Relaxed crystal structures

Sc2In2N3 (R-3m), relaxed in r2SCAN:
{"group": "R-3m", "cell": {"a": 3.281, "c": 30.523}, "sites": [["Sc", "6c", 0, 0, 0.2915], ["In", "6c", 0, 0, 0.1277], ["N", "3a", 0, 0, 0], ["N", "6c", 0, 0, 0.4161]]}

Sc2In2N3 (P4/mmm), relaxed in r2SCAN:
{"group": "P4/mmm", "cell": {"a": 3.172, "c": 9.954}, "sites": [["In", "1a", 0, 0, 0], ["N", "1c", 0.5, 0.5, 0], ["Sc", "2h", 0.5, 0.5, 0.2304], ["N", "2g", 0, 0, 0.2327], ["In", "1b", 0, 0, 0.5]]}

Sc2InN3 (P-3m1), no spin, relaxed in r2SCAN:
{"group": "P-3m1", "cell": {"a": 3.232, "c": 7.821}, "sites": [["In", "1a", 0, 0, 0], ["N", "2d", "1/3", "2/3", 0.175], ["Sc", "2d", "2/3", "1/3", 0.3343], ["N", "1b", 0, 0, 0.5]]}

Sc2In2N3 (P-4m2), relaxed in r2SCAN:
{"group": "P-4m2", "cell": {"a": 3.251, "c": 106.457}, "sites": [["N", "1a", 0, 0, 0], ["N", "2f", 0.5, 0.5, 0.0257], ["N", "2e", 0, 0, 0.0514], ["N", "2f", 0.5, 0.5, 0.0772], ["N", "2e", 0, 0, 0.1029], ["N", "2f", 0.5, 0.5, 0.1286], ["In", "2g", 0, 0.5, 0.0129], ["In", "2g", 0.5, 0, 0.0386], ["In", "2g", 0, 0.5, 0.0643], ["In", "2g", 0.5, 0, 0.09], ["In", "2g", 0, 0.5, 0.1157], ["In", "2g", 0.5, 0, 0.1418], ["In", "2g", 0, 0.5, 0.1636], ["In", "2g", 0.5, 0, 0.1864], ["In", "2g", 0, 0.5, 0.2089], ["In", "2g", 0.5, 0, 0.2329], ["In", "2g", 0, 0.5, 0.2582], ["N", "2g", 0, 0.5, 0.281], ["Sc", "2g", 0.5, 0, 0.2813], ["N", "2g", 0.5, 0, 0.3013], ["Sc", "2g", 0, 0.5, 0.3018], ["N", "2g", 0, 0.5, 0.3224], ["Sc", "2g", 0.5, 0, 0.3227], ["N", "2g", 0.5, 0, 0.3433], ["Sc", "2g", 0, 0.5, 0.3435], ["N", "2g", 0, 0.5, 0.3642], ["Sc", "2g", 0.5, 0, 0.3643], ["N", "2g", 0.5, 0, 0.3851], ["Sc", "2g", 0, 0.5, 0.3852], ["N", "2g", 0, 0.5, 0.406], ["Sc", "2g", 0.5, 0, 0.4061], ["N", "2g", 0.5, 0, 0.4269], ["Sc", "2g", 0, 0.5, 0.4269], ["N", "2g", 0, 0.5, 0.4478], ["Sc", "2g", 0.5, 0, 0.4478], ["N", "2g", 0.5, 0, 0.4687], ["Sc", "2g", 0, 0.5, 0.4687], ["N", "2g", 0, 0.5, 0.4896], ["Sc", "2g", 0.5, 0, 0.4896]]}

Sc2In2N3 (P-3m1), relaxed in r2SCAN:
{"group": "P-3m1", "cell": {"a": 3.35, "c": 10.939}, "sites": [["N", "1a", 0, 0, 0], ["Sc", "2d", "1/3", "2/3", 0.1192], ["N", "2d", "2/3", "1/3", 0.2136], ["In", "2d", "2/3", "1/3", 0.3963]]}

Sc2In2N3 (P-3m1), relaxed in r2SCAN:
{"group": "P-3m1", "cell": {"a": 3.224, "c": 118.159}, "sites": [["N", "1a", 0, 0, 0], ["In", "2d", "1/3", "2/3", 0.0115], ["N", "2d", "2/3", "1/3", 0.023], ["In", "2c", 0, 0, 0.0345], ["N", "2d", "1/3", "2/3", 0.046], ["In", "2d", "2/3", "1/3", 0.0575], ["N", "2c", 0, 0, 0.069], ["In", "2d", "1/3", "2/3", 0.0805], ["N", "2d", "2/3", "1/3", 0.092], ["In", "2c", 0, 0, 0.1035], ["N", "2d", "1/3", "2/3", 0.1151], ["Sc", "2d", "2/3", "1/3", 0.1256], ["N", "2c", 0, 0, 0.1366], ["Sc", "2d", "1/3", "2/3", 0.1475], ["N", "2d", "2/3", "1/3", 0.1585], ["Sc", "2c", 0, 0, 0.1694], ["N", "2d", "1/3", "2/3", 0.1803], ["Sc", "2d", "2/3", "1/3", 0.1912], ["N", "2c", 0, 0, 0.2022], ["Sc", "2d", "1/3", "2/3", 0.2131], ["N", "2d", "2/3", "1/3", 0.224], ["Sc", "2c", 0, 0, 0.2349], ["N", "2d", "1/3", "2/3", 0.2459], ["Sc", "2d", "2/3", "1/3", 0.2568], ["N", "2c", 0, 0, 0.2678], ["Sc", "2d", "1/3", "2/3", 0.2786], ["N", "2d", "2/3", "1/3", 0.2896], ["Sc", "2c", 0, 0, 0.3004], ["N", "2d", "1/3", "2/3", 0.3115], ["Sc", "2d", "2/3", "1/3", 0.3223], ["N", "2c", 0, 0, 0.3334], ["Sc", "2d", "1/3", "2/3", 0.3441], ["N", "2d", "2/3", "1/3", 0.3549], ["In", "2c", 0, 0, 0.3666], ["In", "2d", "1/3", "2/3", 0.3903], ["In", "2d", "2/3", "1/3", 0.4154], ["In", "2c", 0, 0, 0.4396], ["In", "2d", "1/3", "2/3", 0.4635], ["In", "2d", "2/3", "1/3", 0.4877]]}

Sc2In2N3 (P-3m1), relaxed in r2SCAN:
{"group": "P-3m1", "cell": {"a": 3.21, "c": 142.287}, "sites": [["N", "1a", 0, 0, 0], ["Sc", "2d", "1/3", "2/3", 0.0091], ["N", "2d", "2/3", "1/3", 0.0182], ["Sc", "2c", 0, 0, 0.0273], ["N", "2d", "1/3", "2/3", 0.0364], ["Sc", "2d", "2/3", "1/3", 0.0454], ["N", "2c", 0, 0, 0.0546], ["Sc", "2d", "1/3", "2/3", 0.0636], ["N", "2d", "2/3", "1/3", 0.0727], ["Sc", "2c", 0, 0, 0.0818], ["N", "2d", "1/3", "2/3", 0.0909], ["Sc", "2d", "2/3", "1/3", 0.0999], ["N", "2c", 0, 0, 0.1091], ["Sc", "2d", "1/3", "2/3", 0.1181], ["N", "2d", "2/3", "1/3", 0.1273], ["Sc", "2c", 0, 0, 0.1363], ["N", "2d", "1/3", "2/3", 0.1455], ["Sc", "2d", "2/3", "1/3", 0.1545], ["N", "2c", 0, 0, 0.1637], ["Sc", "2d", "1/3", "2/3", 0.1726], ["N", "2d", "2/3", "1/3", 0.1819], ["Sc", "2c", 0, 0, 0.1908], ["N", "2d", "1/3", "2/3", 0.1998], ["In", "2d", "2/3", "1/3", 0.2095], ["In", "2c", 0, 0, 0.229], ["In", "2d", "1/3", "2/3", 0.2495], ["In", "2d", "2/3", "1/3", 0.2697], ["In", "2c", 0, 0, 0.2894], ["In", "2d", "1/3", "2/3", 0.3098], ["In", "2d", "2/3", "1/3", 0.3297], ["In", "2c", 0, 0, 0.3494], ["In", "2d", "1/3", "2/3", 0.3698], ["In", "2d", "2/3", "1/3", 0.3895], ["In", "2c", 0, 0, 0.4092], ["N", "2d", "1/3", "2/3", 0.4363], ["N", "2d", "1/3", "2/3", 0.444], ["N", "2d", "2/3", "1/3", 0.4662], ["N", "2d", "2/3", "1/3", 0.4739], ["N", "2c", 0, 0, 0.4962]]}

Sc2In2N3 (R-3m), relaxed in r2SCAN:
{"group": "R-3m", "cell": {"a": 3.263, "c": 67.476}, "sites": [["In", "6c", 0, 0, 0.0207], ["N", "6c", 0, 0, 0.7047], ["Sc", "6c", 0, 0, 0.3933], ["N", "6c", 0, 0, 0.0758], ["Sc", "6c", 0, 0, 0.7648], ["N", "6c", 0, 0, 0.4468], ["In", "6c", 0, 0, 0.1381]]}

Sc2In2N3 (P3m1), relaxed in r2SCAN:
{"group": "P3m1", "cell": {"a": 3.209, "c": 142.667}, "sites": [["N", "1a", 0, 0, 0], ["Sc", "1b", "1/3", "2/3", 0.009], ["N", "1c", "2/3", "1/3", 0.0181], ["Sc", "1a", 0, 0, 0.0271], ["N", "1b", "1/3", "2/3", 0.0363], ["Sc", "1c", "2/3", "1/3", 0.0453], ["N", "1a", 0, 0, 0.0544], ["Sc", "1b", "1/3", "2/3", 0.0634], ["N", "1c", "2/3", "1/3", 0.0726], ["Sc", "1a", 0, 0, 0.0815], ["N", "1b", "1/3", "2/3", 0.0907], ["Sc", "1c", "2/3", "1/3", 0.0997], ["N", "1a", 0, 0, 0.1088], ["Sc", "1b", "1/3", "2/3", 0.1178], ["N", "1c", "2/3", "1/3", 0.127], ["Sc", "1a", 0, 0, 0.1359], ["N", "1b", "1/3", "2/3", 0.1451], ["Sc", "1c", "2/3", "1/3", 0.154], ["N", "1a", 0, 0, 0.1633], ["Sc", "1b", "1/3", "2/3", 0.1722], ["N", "1c", "2/3", "1/3", 0.1814], ["Sc", "1a", 0, 0, 0.1903], ["N", "1b", "1/3", "2/3", 0.1993], ["In", "1c", "2/3", "1/3", 0.2089], ["In", "1a", 0, 0, 0.2284], ["In", "1b", "1/3", "2/3", 0.2489], ["In", "1c", "2/3", "1/3", 0.269], ["In", "1a", 0, 0, 0.2887], ["In", "1b", "1/3", "2/3", 0.3088], ["In", "1c", "2/3", "1/3", 0.3286], ["In", "1a", 0, 0, 0.3486], ["In", "1b", "1/3", "2/3", 0.3686], ["In", "1c", "2/3", "1/3", 0.3885], ["In", "1a", 0, 0, 0.4086], ["In", "1b", "1/3", "2/3", 0.4286], ["In", "1c", "2/3", "1/3", 0.4485], ["In", "1a", 0, 0, 0.4685], ["In", "1b", "1/3", "2/3", 0.4885], ["In", "1c", "2/3", "1/3", 0.5086], ["In", "1a", 0, 0, 0.5286], ["In", "1b", "1/3", "2/3", 0.5484], ["In", "1c", "2/3", "1/3", 0.5687], ["In", "1a", 0, 0, 0.5883], ["In", "1b", "1/3", "2/3", 0.6079], ["N", "1c", "2/3", "1/3", 0.6351], ["N", "1c", "2/3", "1/3", 0.6428], ["N", "1a", 0, 0, 0.6649], ["N", "1a", 0, 0, 0.6725], ["N", "1b", "1/3", "2/3", 0.6946], ["N", "1b", "1/3", "2/3", 0.7022], ["N", "1c", "2/3", "1/3", 0.7243], ["N", "1c", "2/3", "1/3", 0.7319], ["N", "1a", 0, 0, 0.7541], ["N", "1a", 0, 0, 0.7617], ["In", "1b", "1/3", "2/3", 0.7908], ["N", "1c", "2/3", "1/3", 0.8008], ["Sc", "1a", 0, 0, 0.8095], ["N", "1b", "1/3", "2/3", 0.8186], ["Sc", "1c", "2/3", "1/3", 0.8276], ["N", "1a", 0, 0, 0.8368], ["Sc", "1b", "1/3", "2/3", 0.8458], ["N", "1c", "2/3", "1/3", 0.8549], ["Sc", "1a", 0, 0, 0.8639], ["N", "1b", "1/3", "2/3", 0.873], ["Sc", "1c", "2/3", "1/3", 0.882], ["N", "1a", 0, 0, 0.8912], ["Sc", "1b", "1/3", "2/3", 0.9002], ["N", "1c", "2/3", "1/3", 0.9093], ["Sc", "1a", 0, 0, 0.9183], ["N", "1b", "1/3", "2/3", 0.9275], ["Sc", "1c", "2/3", "1/3", 0.9365], ["N", "1a", 0, 0, 0.9456], ["Sc", "1b", "1/3", "2/3", 0.9546], ["N", "1c", "2/3", "1/3", 0.9637], ["Sc", "1a", 0, 0, 0.9727], ["N", "1b", "1/3", "2/3", 0.9819], ["Sc", "1c", "2/3", "1/3", 0.9909]]}

Sc2In2N3 (P-3m1), relaxed in r2SCAN:
{"group": "P-3m1", "cell": {"a": 3.228, "c": 64.916}, "sites": [["Sc", "2c", 0, 0, 0.0595], ["Sc", "2d", "1/3", "2/3", 0.0198], ["Sc", "2d", "1/3", "2/3", 0.1389], ["Sc", "2d", "1/3", "2/3", 0.3969], ["Sc", "2d", "1/3", "2/3", 0.643], ["Sc", "2d", "1/3", "2/3", 0.9008], ["In", "2c", 0, 0, 0.1796], ["In", "2c", 0, 0, 0.2245], ["In", "2c", 0, 0, 0.2712], ["In", "2c", 0, 0, 0.3164], ["In", "2c", 0, 0, 0.4372], ["In", "2d", "1/3", "2/3", 0.5209], ["N", "1a", 0, 0, 0], ["N", "1b", 0, 0, 0.5], ["N", "2c", 0, 0, 0.1195], ["N", "2c", 0, 0, 0.377], ["N", "2d", "1/3", "2/3", 0.0797], ["N", "2d", "1/3", "2/3", 0.3379], ["N", "2d", "1/3", "2/3", 0.4581], ["N", "2d", "1/3", "2/3", 0.5839], ["N", "2d", "1/3", "2/3", 0.8414], ["N", "2d", "1/3", "2/3", 0.9602]]}

Sc2In2N3 (P-3m1), no spin, relaxed in r2SCAN:
{"group": "P-3m1", "cell": {"a": 3.234, "c": 64.261}, "sites": [["Sc", "2c", 0, 0, 0.0601], ["Sc", "2d", "1/3", "2/3", 0.02], ["Sc", "2d", "1/3", "2/3", 0.1403], ["Sc", "2d", "1/3", "2/3", 0.396], ["Sc", "2d", "1/3", "2/3", 0.6443], ["Sc", "2d", "1/3", "2/3", 0.8999], ["In", "2c", 0, 0, 0.1814], ["In", "2d", "1/3", "2/3", 0.2247], ["In", "2d", "2/3", "1/3", 0.2709], ["In", "2c", 0, 0, 0.3146], ["In", "2c", 0, 0, 0.4366], ["In", "2d", "1/3", "2/3", 0.5211], ["N", "1a", 0, 0, 0], ["N", "1b", 0, 0, 0.5], ["N", "2c", 0, 0, 0.1206], ["N", "2c", 0, 0, 0.3758], ["N", "2d", "1/3", "2/3", 0.0804], ["N", "2d", "1/3", "2/3", 0.3364], ["N", "2d", "1/3", "2/3", 0.4577], ["N", "2d", "1/3", "2/3", 0.5846], ["N", "2d", "1/3", "2/3", 0.84], ["N", "2d", "1/3", "2/3", 0.9598]]}

Sc2In2N3 (P-3m1), no spin, relaxed in r2SCAN:
{"group": "P-3m1", "cell": {"a": 3.21, "c": 142.214}, "sites": [["N", "1a", 0, 0, 0], ["Sc", "2d", "1/3", "2/3", 0.0091], ["N", "2d", "2/3", "1/3", 0.0182], ["Sc", "2c", 0, 0, 0.0273], ["N", "2d", "1/3", "2/3", 0.0364], ["Sc", "2d", "2/3", "1/3", 0.0455], ["N", "2c", 0, 0, 0.0546], ["Sc", "2d", "1/3", "2/3", 0.0636], ["N", "2d", "2/3", "1/3", 0.0728], ["Sc", "2c", 0, 0, 0.0818], ["N", "2d", "1/3", "2/3", 0.091], ["Sc", "2d", "2/3", "1/3", 0.1], ["N", "2c", 0, 0, 0.1092], ["Sc", "2d", "1/3", "2/3", 0.1182], ["N", "2d", "2/3", "1/3", 0.1274], ["Sc", "2c", 0, 0, 0.1363], ["N", "2d", "1/3", "2/3", 0.1456], ["Sc", "2d", "2/3", "1/3", 0.1545], ["N", "2c", 0, 0, 0.1638], ["Sc", "2d", "1/3", "2/3", 0.1727], ["N", "2d", "2/3", "1/3", 0.182], ["Sc", "2c", 0, 0, 0.1909], ["N", "2d", "1/3", "2/3", 0.1999], ["In", "2d", "2/3", "1/3", 0.2095], ["In", "2d", "2/3", "1/3", 0.2305], ["In", "2c", 0, 0, 0.2503], ["In", "2d", "1/3", "2/3", 0.2702], ["In", "2d", "2/3", "1/3", 0.2904], ["In", "2c", 0, 0, 0.3106], ["In", "2d", "1/3", "2/3", 0.3304], ["In", "2d", "2/3", "1/3", 0.3502], ["In", "2c", 0, 0, 0.3707], ["In", "2d", "1/3", "2/3", 0.3904], ["In", "2d", "2/3", "1/3", 0.41], ["N", "2d", "1/3", "2/3", 0.4365], ["N", "2d", "1/3", "2/3", 0.4442], ["N", "2d", "2/3", "1/3", 0.4663], ["N", "2d", "2/3", "1/3", 0.4739], ["N", "2c", 0, 0, 0.4962]]}
